Relaxed crystal structures

Ba35BeO36 (P3m1), relaxed in r2SCAN0:
{"group": "P3m1", "cell": {"a": 11.27, "c": 13.212}, "sites": [["Be", "1a", 0, 0, 0.0974], ["Ba", "1b", "1/3", "2/3", 0.0027], ["Ba", "1c", "2/3", "1/3", -0.0018], ["Ba", "6e", 0.3233, -0.0001, -0.0028], ["Ba", "1a", 0, 0, 0.5008], ["Ba", "1b", "1/3", "2/3", 0.5016], ["Ba", "1c", "2/3", "1/3", 0.5], ["Ba", "6e", 0.3326, -0.0011, 0.502], ["Ba", "3d", 0.1129, 0.8871, 0.2535], ["Ba", "3d", 0.4445, 0.5555, 0.2489], ["Ba", "3d", 0.7762, 0.2238, 0.2523], ["Ba", "3d", 0.1088, 0.8912, 0.7542], ["Ba", "3d", 0.4448, 0.5552, 0.752], ["Ba", "3d", 0.7756, 0.2244, 0.748], ["O", "3d", 0.919, 0.081, 0.1146], ["O", "3d", 0.2224, 0.7776, 0.1275], ["O", "3d", 0.5558, 0.4442, 0.1253], ["O", "3d", 0.8863, 0.1137, 0.3676], ["O", "3d", 0.224, 0.776, 0.3779], ["O", "3d", 0.5599, 0.4401, 0.3714], ["O", "3d", 0.8907, 0.1093, 0.6183], ["O", "3d", 0.2204, 0.7796, 0.6282], ["O", "3d", 0.5521, 0.4479, 0.6206], ["O", "3d", 0.8766, 0.1234, 0.8625], ["O", "3d", 0.2205, 0.7795, 0.879], ["O", "3d", 0.5541, 0.4459, 0.875]]}

Ba35ZnO36 (P3m1), relaxed in r2SCAN0:
{"group": "P3m1", "cell": {"a": 11.287, "c": 13.213}, "sites": [["Zn", "1a", 0, 0, 0.0819], ["Ba", "1b", "1/3", "2/3", 0.0025], ["Ba", "1c", "2/3", "1/3", -0.0015], ["Ba", "6e", 0.327, 0, -0.0026], ["Ba", "1a", 0, 0, 0.5031], ["Ba", "1b", "1/3", "2/3", 0.5013], ["Ba", "1c", "2/3", "1/3", 0.4988], ["Ba", "6e", 0.3331, -0.0004, 0.5028], ["Ba", "3d", 0.1138, 0.8862, 0.2567], ["Ba", "3d", 0.4448, 0.5552, 0.249], ["Ba", "3d", 0.777, 0.223, 0.2509], ["Ba", "3d", 0.1091, 0.8909, 0.7557], ["Ba", "3d", 0.4446, 0.5554, 0.7515], ["Ba", "3d", 0.7762, 0.2238, 0.7487], ["O", "3d", 0.9044, 0.0956, 0.1186], ["O", "3d", 0.2223, 0.7777, 0.128], ["O", "3d", 0.5559, 0.4441, 0.1252], ["O", "3d", 0.8873, 0.1127, 0.3703], ["O", "3d", 0.2231, 0.7769, 0.3774], ["O", "3d", 0.5587, 0.4413, 0.3719], ["O", "3d", 0.8902, 0.1098, 0.6207], ["O", "3d", 0.221, 0.779, 0.6274], ["O", "3d", 0.5529, 0.4471, 0.6215], ["O", "3d", 0.8783, 0.1217, 0.8655], ["O", "3d", 0.2216, 0.7784, 0.8779], ["O", "3d", 0.5545, 0.4455, 0.8748]]}

LiBa35O36 (P3m1), relaxed in r2SCAN0:
{"group": "P3m1", "cell": {"a": 11.281, "c": 13.181}, "sites": [["Li", "1a", 0, 0, 0], ["Ba", "1a", 0, 0, 0.4241], ["Ba", "1b", "1/3", "2/3", 0.4199], ["Ba", "1b", "1/3", "2/3", 0.9207], ["Ba", "1c", "2/3", "1/3", 0.4243], ["Ba", "1c", "2/3", "1/3", 0.9243], ["Ba", "3d", 0.2218, 0.7782, 0.172], ["Ba", "3d", 0.2237, 0.7763, 0.6706], ["Ba", "3d", 0.5554, 0.4446, 0.1722], ["Ba", "3d", 0.5552, 0.4448, 0.6745], ["Ba", "3d", 0.8886, 0.1114, 0.1731], ["Ba", "3d", 0.8909, 0.1091, 0.6783], ["Ba", "6e", 0.001, 0.3263, 0.9217], ["Ba", "6e", 0.3332, 0.0009, 0.4238], ["O", "3d", 0.1019, 0.8981, 0.0477], ["O", "3d", 0.1101, 0.8899, 0.5448], ["O", "3d", 0.1124, 0.8876, 0.2969], ["O", "3d", 0.1215, 0.8785, 0.7882], ["O", "3d", 0.4429, 0.5571, 0.2955], ["O", "3d", 0.4442, 0.5558, 0.0474], ["O", "3d", 0.4449, 0.5551, 0.7971], ["O", "3d", 0.4464, 0.5536, 0.5442], ["O", "3d", 0.7765, 0.2235, 0.2996], ["O", "3d", 0.7775, 0.2225, 0.0496], ["O", "3d", 0.7784, 0.2216, 0.7997], ["O", "3d", 0.7788, 0.2212, 0.55]]}

Ba35PdO36 (Amm2), relaxed in r2SCAN:
{"group": "Amm2", "cell": {"a": 13.161, "b": 11.232, "c": 19.878}, "sites": [["Pd", "2a", 0, 0, 0.0457], ["Ba", "2a", 0, 0, 0.3393], ["Ba", "2a", 0, 0, 0.665], ["Ba", "4d", 0, 0.1627, 0.1722], ["Ba", "4d", 0, 0.1611, 0.8347], ["Ba", "4d", 0, 0.3225, 0.0008], ["Ba", "2b", 0.5, 0, -0.0013], ["Ba", "2b", 0.5, 0, 0.3353], ["Ba", "2b", 0.5, 0, 0.6654], ["Ba", "4e", 0.5, 0.1637, 0.1668], ["Ba", "4e", 0.5, 0.1669, 0.8331], ["Ba", "4e", 0.5, 0.3303, -0.0002], ["Ba", "4c", 0.2463, 0, 0.1126], ["Ba", "8f", 0.2428, 0.1581, 0.9427], ["Ba", "4c", 0.2496, 0, 0.4458], ["Ba", "8f", 0.2505, 0.1678, 0.2798], ["Ba", "4c", 0.252, 0, 0.7712], ["Ba", "8f", 0.2512, 0.3312, 0.11], ["O", "4c", 0.1342, 0, 0.8709], ["O", "8f", 0.1106, 0.1391, 0.0532], ["O", "4c", 0.1261, 0, 0.2305], ["O", "8f", 0.1248, 0.3304, 0.8936], ["O", "4c", 0.1262, 0, 0.5556], ["O", "8f", 0.1269, 0.33, 0.2175], ["O", "4c", 0.3766, 0, 0.8865], ["O", "8f", 0.3705, 0.1637, 0.0547], ["O", "4c", 0.375, 0, 0.2265], ["O", "8f", 0.375, 0.3299, 0.8911], ["O", "4c", 0.3743, 0, 0.5579], ["O", "8f", 0.3756, 0.3283, 0.2175]]}

Ba35HgO36 (P3m1), relaxed in r2SCAN:
{"group": "P3m1", "cell": {"a": 11.346, "c": 13.231}, "sites": [["Ba", "1a", 0, 0, 0], ["Ba", "1a", 0, 0, 0.4988], ["Ba", "1b", "1/3", "2/3", 0.0011], ["Ba", "1b", "1/3", "2/3", 0.501], ["Ba", "1c", "2/3", "1/3", 0.997], ["Ba", "3d", 0.1114, 0.8886, 0.251], ["Ba", "3d", 0.1111, 0.8889, 0.7499], ["Ba", "3d", 0.4435, 0.5565, 0.751], ["Ba", "3d", 0.4439, 0.5561, 0.2496], ["Ba", "3d", 0.7759, 0.2241, 0.744], ["Ba", "3d", 0.779, 0.221, 0.2464], ["Ba", "6e", 0.3335, 0.0005, 0.9982], ["Ba", "6e", 0.3365, 0.0038, 0.5022], ["Hg", "1c", "2/3", "1/3", 0.4539], ["O", "3d", 0.2207, 0.7793, 0.8776], ["O", "3d", 0.2225, 0.7775, 0.3751], ["O", "3d", 0.2216, 0.7784, 0.626], ["O", "3d", 0.2244, 0.7756, 0.1273], ["O", "3d", 0.5479, 0.4521, 0.6306], ["O", "3d", 0.5548, 0.4452, 0.1285], ["O", "3d", 0.5565, 0.4435, 0.8773], ["O", "3d", 0.5605, 0.4395, 0.3782], ["O", "3d", 0.8881, 0.1119, 0.8741], ["O", "3d", 0.8889, 0.1111, 0.1241], ["O", "3d", 0.889, 0.111, 0.3734], ["O", "3d", 0.8888, 0.1112, 0.624]]}

Ba35MgO36 (P3m1), relaxed in r2SCAN0:
{"group": "P3m1", "cell": {"a": 11.286, "c": 13.196}, "sites": [["Mg", "1a", 0, 0, 0.0672], ["Ba", "1b", "1/3", "2/3", 0.0022], ["Ba", "1c", "2/3", "1/3", -0.0014], ["Ba", "6e", 0.328, -0.0001, -0.0019], ["Ba", "1a", 0, 0, 0.5027], ["Ba", "1b", "1/3", "2/3", 0.5013], ["Ba", "1c", "2/3", "1/3", 0.4993], ["Ba", "6e", 0.333, -0.0005, 0.5023], ["Ba", "3d", 0.1128, 0.8872, 0.2545], ["Ba", "3d", 0.4446, 0.5554, 0.2495], ["Ba", "3d", 0.7772, 0.2228, 0.2509], ["Ba", "3d", 0.1092, 0.8908, 0.7555], ["Ba", "3d", 0.4445, 0.5555, 0.7513], ["Ba", "3d", 0.7768, 0.2232, 0.7492], ["O", "3d", 0.9054, 0.0946, 0.1164], ["O", "3d", 0.2223, 0.7777, 0.1276], ["O", "3d", 0.5559, 0.4441, 0.1253], ["O", "3d", 0.8873, 0.1127, 0.3703], ["O", "3d", 0.2231, 0.7769, 0.3772], ["O", "3d", 0.5585, 0.4415, 0.3721], ["O", "3d", 0.8901, 0.1099, 0.6211], ["O", "3d", 0.2212, 0.7788, 0.6271], ["O", "3d", 0.5534, 0.4466, 0.6221], ["O", "3d", 0.8806, 0.1194, 0.8676], ["O", "3d", 0.2216, 0.7784, 0.8777], ["O", "3d", 0.5549, 0.4451, 0.8746]]}

Ba35MnO36 (P3m1), relaxed in r2SCAN0:
{"group": "P3m1", "cell": {"a": 11.271, "c": 13.204}, "sites": [["Mn", "1a", 0, 0, 0.0622], ["Ba", "1b", "1/3", "2/3", 0.0021], ["Ba", "1c", "2/3", "1/3", -0.0014], ["Ba", "6e", 0.3282, -0.0001, -0.002], ["Ba", "1a", 0, 0, 0.5028], ["Ba", "1b", "1/3", "2/3", 0.5013], ["Ba", "1c", "2/3", "1/3", 0.4992], ["Ba", "6e", 0.3329, -0.0005, 0.5022], ["Ba", "3d", 0.1127, 0.8873, 0.2546], ["Ba", "3d", 0.4446, 0.5554, 0.2495], ["Ba", "3d", 0.7772, 0.2228, 0.2509], ["Ba", "3d", 0.1091, 0.8909, 0.7558], ["Ba", "3d", 0.4445, 0.5555, 0.7512], ["Ba", "3d", 0.7768, 0.2232, 0.749], ["O", "3d", 0.9035, 0.0965, 0.1176], ["O", "3d", 0.2222, 0.7778, 0.1274], ["O", "3d", 0.5559, 0.4441, 0.1253], ["O", "3d", 0.8875, 0.1125, 0.3707], ["O", "3d", 0.223, 0.777, 0.377], ["O", "3d", 0.5584, 0.4416, 0.3723], ["O", "3d", 0.89, 0.11, 0.6215], ["O", "3d", 0.2212, 0.7788, 0.627], ["O", "3d", 0.5535, 0.4465, 0.6222], ["O", "3d", 0.8805, 0.1195, 0.8682], ["O", "3d", 0.2218, 0.7782, 0.8774], ["O", "3d", 0.5548, 0.4452, 0.8746]]}

Ba35PtO36 (Amm2), relaxed in r2SCAN:
{"group": "Amm2", "cell": {"a": 13.155, "b": 11.231, "c": 19.901}, "sites": [["Pt", "2a", 0, 0, 0.0469], ["Ba", "2a", 0, 0, 0.3396], ["Ba", "2a", 0, 0, 0.665], ["Ba", "4d", 0, 0.1627, 0.1731], ["Ba", "4d", 0, 0.1608, 0.8349], ["Ba", "4d", 0, 0.3228, 0.0006], ["Ba", "2b", 0.5, 0, -0.0012], ["Ba", "2b", 0.5, 0, 0.3353], ["Ba", "2b", 0.5, 0, 0.6653], ["Ba", "4e", 0.5, 0.1636, 0.1669], ["Ba", "4e", 0.5, 0.1668, 0.8331], ["Ba", "4e", 0.5, 0.3302, -0.0001], ["Ba", "4c", 0.2457, 0, 0.1129], ["Ba", "8f", 0.2426, 0.1577, 0.9426], ["Ba", "4c", 0.2497, 0, 0.4458], ["Ba", "8f", 0.2506, 0.1679, 0.2799], ["Ba", "4c", 0.2522, 0, 0.7709], ["Ba", "8f", 0.2511, 0.3312, 0.11], ["O", "4c", 0.1346, 0, 0.8703], ["O", "8f", 0.1098, 0.1389, 0.0527], ["O", "4c", 0.1264, 0, 0.2316], ["O", "8f", 0.1249, 0.3302, 0.8937], ["O", "4c", 0.1262, 0, 0.5555], ["O", "8f", 0.1272, 0.3302, 0.2175], ["O", "4c", 0.3768, 0, 0.8865], ["O", "8f", 0.37, 0.1633, 0.0548], ["O", "4c", 0.3749, 0, 0.2266], ["O", "8f", 0.3752, 0.3298, 0.8912], ["O", "4c", 0.3743, 0, 0.5578], ["O", "8f", 0.3757, 0.3282, 0.2173]]}

Ba35GeO36 (P3m1), relaxed in r2SCAN:
{"group": "P3m1", "cell": {"a": 11.369, "c": 13.34}, "sites": [["Ge", "1a", 0, 0, 0.1323], ["Ba", "1b", "1/3", "2/3", 0.004], ["Ba", "1c", "2/3", "1/3", -0.001], ["Ba", "6e", 0.3251, -0.0005, -0.005], ["Ba", "1a", 0, 0, 0.5006], ["Ba", "1b", "1/3", "2/3", 0.503], ["Ba", "1c", "2/3", "1/3", 0.4976], ["Ba", "6e", 0.3344, 0, 0.5053], ["Ba", "3d", 0.1196, 0.8804, 0.2669], ["Ba", "3d", 0.4451, 0.5549, 0.2478], ["Ba", "3d", 0.7758, 0.2242, 0.2518], ["Ba", "3d", 0.1086, 0.8914, 0.7541], ["Ba", "3d", 0.4445, 0.5555, 0.7528], ["Ba", "3d", 0.7747, 0.2253, 0.7484], ["O", "3d", 0.9083, 0.0917, 0.0965], ["O", "3d", 0.2235, 0.7765, 0.1307], ["O", "3d", 0.555, 0.445, 0.1248], ["O", "3d", 0.8838, 0.1162, 0.3668], ["O", "3d", 0.2248, 0.7752, 0.3829], ["O", "3d", 0.5601, 0.4399, 0.3714], ["O", "3d", 0.8915, 0.1085, 0.6158], ["O", "3d", 0.2201, 0.7799, 0.6305], ["O", "3d", 0.5516, 0.4484, 0.6203], ["O", "3d", 0.8756, 0.1244, 0.8575], ["O", "3d", 0.2216, 0.7784, 0.8791], ["O", "3d", 0.5551, 0.4449, 0.874]]}

Ba35ZnO36 (Cm), relaxed in r2SCAN0:
{"group": "Im", "cell": {"a": 19.539, "b": 11.291, "c": 13.211, "beta": 89.97}, "sites": [["Zn", "2a", 0.0004, 0, 0.0824], ["Ba", "2a", 0.3325, 0, 0.0015], ["Ba", "2a", 0.6685, 0, -0.0018], ["Ba", "4b", 0.1623, 0.1622, -0.0023], ["Ba", "4b", 0.8381, 0.163, -0.0023], ["Ba", "4b", 0.4998, 0.1665, 0.0026], ["Ba", "2a", -0.0002, 0, 0.503], ["Ba", "2a", 0.3343, 0, 0.502], ["Ba", "2a", 0.6648, 0, 0.4982], ["Ba", "4b", 0.1681, 0.1676, 0.5025], ["Ba", "4b", 0.8316, 0.1676, 0.5024], ["Ba", "4b", 0, 0.3271, -0.0027], ["Ba", "2a", 0.1142, 0, 0.2575], ["Ba", "2a", 0.4446, 0, 0.2513], ["Ba", "2a", 0.7783, 0, 0.2516], ["Ba", "4b", 0.943, 0.1708, 0.2572], ["Ba", "4b", 0.278, 0.1674, 0.2501], ["Ba", "4b", 0.1123, 0.3363, 0.7479], ["Ba", "2a", 0.1088, 0, 0.755], ["Ba", "2a", 0.4447, 0, 0.7488], ["Ba", "2a", 0.7748, 0, 0.7473], ["Ba", "4b", 0.9453, 0.1636, 0.7549], ["Ba", "4b", 0.2774, 0.1667, 0.7502], ["Ba", "4b", 0.1108, 0.3335, 0.2513], ["O", "2a", 0.9048, 0, 0.1182], ["O", "2a", 0.2218, 0, 0.1276], ["O", "2a", 0.5537, 0, 0.1214], ["O", "4b", 0.0479, 0.1434, 0.1186], ["O", "4b", 0.389, 0.1682, 0.1274], ["O", "4b", 0.7273, 0.1653, 0.1224], ["O", "2a", 0.8879, 0, 0.3709], ["O", "2a", 0.2237, 0, 0.3779], ["O", "2a", 0.5547, 0, 0.3743], ["O", "4b", 0.0563, 0.1683, 0.3708], ["O", "4b", 0.3895, 0.1676, 0.3772], ["O", "4b", 0.7232, 0.1633, 0.3727], ["O", "2a", 0.8885, 0, 0.6204], ["O", "2a", 0.2218, 0, 0.6274], ["O", "2a", 0.5551, 0, 0.6247], ["O", "4b", 0.0554, 0.1655, 0.6206], ["O", "4b", 0.3896, 0.1669, 0.6275], ["O", "4b", 0.7182, 0.1723, 0.6226], ["O", "2a", 0.8773, 0, 0.864], ["O", "2a", 0.2211, 0, 0.877], ["O", "2a", 0.5583, 0, 0.8721], ["O", "4b", 0.0605, 0.1829, 0.8646], ["O", "4b", 0.3881, 0.1656, 0.8776], ["O", "4b", 0.7197, 0.1668, 0.8725]]}

Ba35ZnO36 (P1), relaxed in r2SCAN0:
{"group": "P1", "cell": {"a": 13.075, "b": 11.944, "c": 13.211, "alpha": 56.45, "beta": 59.65, "gamma": 81.76}, "sites": [["Zn", "1a", 0.0002, -0.0013, 0.0829], ["Ba", "1a", -0.0001, 0, 0.5026], ["Ba", "1a", 0.3248, -0.0005, 0.8354], ["Ba", "1a", 0.3355, -0.0002, 0.3345], ["Ba", "1a", 0.6747, -0.0016, 0.1607], ["Ba", "1a", 0.6645, -0.0001, 0.6696], ["Ba", "1a", 0.8918, 0.3232, 0.8896], ["Ba", "1a", 0.8888, 0.3361, 0.3893], ["Ba", "1a", 0.1086, 0.6749, 0.1062], ["Ba", "1a", 0.1114, 0.6647, 0.6157], ["Ba", "1a", 0.2169, 0.325, 0.7264], ["Ba", "1a", 0.2222, 0.3355, 0.2234], ["Ba", "1a", 0.7829, 0.675, 0.2687], ["Ba", "1a", 0.7779, 0.664, 0.7814], ["Ba", "1a", 0.4437, 0.667, 0.9451], ["Ba", "1a", 0.4444, 0.665, 0.4457], ["Ba", "1a", 0.5577, 0.3322, 0.0534], ["Ba", "1a", 0.5542, 0.3341, 0.5542], ["Ba", "1a", 0.1521, 0.8851, 0.2388], ["Ba", "1a", 0.0383, 0.2266, 0.1244], ["Ba", "1a", 0.8101, 0.885, 0.4094], ["Ba", "1a", 0.1451, 0.8911, 0.7371], ["Ba", "1a", 0.0362, 0.2181, 0.6269], ["Ba", "1a", 0.8184, 0.8911, 0.8997], ["Ba", "1a", 0.7035, 0.2213, 0.2893], ["Ba", "1a", 0.9258, 0.5532, 0.5134], ["Ba", "1a", 0.3701, 0.2222, 0.9556], ["Ba", "1a", 0.7005, 0.2247, 0.7845], ["Ba", "1a", 0.925, 0.5511, 0.01], ["Ba", "1a", 0.3748, 0.2245, 0.448], ["Ba", "1a", 0.4823, 0.889, 0.0637], ["Ba", "1a", 0.4807, 0.8892, 0.5644], ["Ba", "1a", 0.2593, 0.5542, 0.3431], ["Ba", "1a", 0.2591, 0.5558, 0.8426], ["Ba", "1a", 0.5937, 0.5562, 0.1751], ["Ba", "1a", 0.5922, 0.5554, 0.6748], ["O", "1a", 0.8726, 0.0941, 0.1345], ["O", "1a", 0.9682, 0.8079, 0.231], ["O", "1a", 0.1594, 0.0943, 0.9913], ["O", "1a", 0.8507, 0.1113, 0.3895], ["O", "1a", 0.9628, 0.7744, 0.503], ["O", "1a", 0.1868, 0.1116, 0.2217], ["O", "1a", 0.8521, 0.1116, 0.6384], ["O", "1a", 0.9632, 0.779, 0.7501], ["O", "1a", 0.1844, 0.1113, 0.4725], ["O", "1a", 0.8373, 0.1222, 0.8839], ["O", "1a", 0.9595, 0.7574, 0.0067], ["O", "1a", 0.2028, 0.1225, 0.7013], ["O", "1a", 0.2962, 0.7776, 0.0902], ["O", "1a", 0.2976, 0.776, 0.3408], ["O", "1a", 0.2953, 0.7783, 0.5903], ["O", "1a", 0.2945, 0.7787, 0.84], ["O", "1a", 0.0753, 0.4448, 0.1168], ["O", "1a", 0.0726, 0.4477, 0.3666], ["O", "1a", 0.0714, 0.442, 0.6189], ["O", "1a", 0.0768, 0.4419, 0.8658], ["O", "1a", 0.6309, 0.7778, 0.1717], ["O", "1a", 0.6295, 0.7775, 0.423], ["O", "1a", 0.628, 0.7758, 0.6748], ["O", "1a", 0.6313, 0.7786, 0.9215], ["O", "1a", 0.5157, 0.1127, 0.0582], ["O", "1a", 0.5256, 0.1073, 0.3058], ["O", "1a", 0.5222, 0.1129, 0.5552], ["O", "1a", 0.5105, 0.1085, 0.8129], ["O", "1a", 0.74, 0.4378, 0.0337], ["O", "1a", 0.7376, 0.4398, 0.2842], ["O", "1a", 0.7445, 0.4536, 0.5238], ["O", "1a", 0.7432, 0.4459, 0.7784], ["O", "1a", 0.4084, 0.4478, 0.1953], ["O", "1a", 0.4087, 0.4462, 0.4471], ["O", "1a", 0.404, 0.4397, 0.7029], ["O", "1a", 0.4078, 0.4416, 0.9489]]}

Ba35PtO36 (Amm2), relaxed in r2SCAN0:
{"group": "Amm2", "cell": {"a": 13.105, "b": 11.181, "c": 19.815}, "sites": [["Pt", "2a", 0, 0, 0.0467], ["Ba", "2a", 0, 0, 0.3396], ["Ba", "2a", 0, 0, 0.6651], ["Ba", "4d", 0, 0.1628, 0.1731], ["Ba", "4d", 0, 0.1607, 0.8349], ["Ba", "4d", 0, 0.3224, 0.0007], ["Ba", "2b", 0.5, 0, -0.0011], ["Ba", "2b", 0.5, 0, 0.3353], ["Ba", "2b", 0.5, 0, 0.6655], ["Ba", "4e", 0.5, 0.1636, 0.1669], ["Ba", "4e", 0.5, 0.1668, 0.8332], ["Ba", "4e", 0.5, 0.3303, -0.0001], ["Ba", "4c", 0.2456, 0, 0.1129], ["Ba", "8f", 0.2426, 0.1577, 0.9427], ["Ba", "4c", 0.2498, 0, 0.4458], ["Ba", "8f", 0.2506, 0.1679, 0.2799], ["Ba", "4c", 0.2524, 0, 0.7711], ["Ba", "8f", 0.2513, 0.3313, 0.1101], ["O", "4c", 0.1347, 0, 0.8704], ["O", "8f", 0.1095, 0.1381, 0.0526], ["O", "4c", 0.1263, 0, 0.2312], ["O", "8f", 0.1249, 0.3304, 0.8936], ["O", "4c", 0.1262, 0, 0.5556], ["O", "8f", 0.1272, 0.33, 0.2175], ["O", "4c", 0.3768, 0, 0.8868], ["O", "8f", 0.37, 0.1637, 0.0549], ["O", "4c", 0.3749, 0, 0.2264], ["O", "8f", 0.3751, 0.3301, 0.8911], ["O", "4c", 0.3743, 0, 0.5578], ["O", "8f", 0.3757, 0.3284, 0.2176]]}
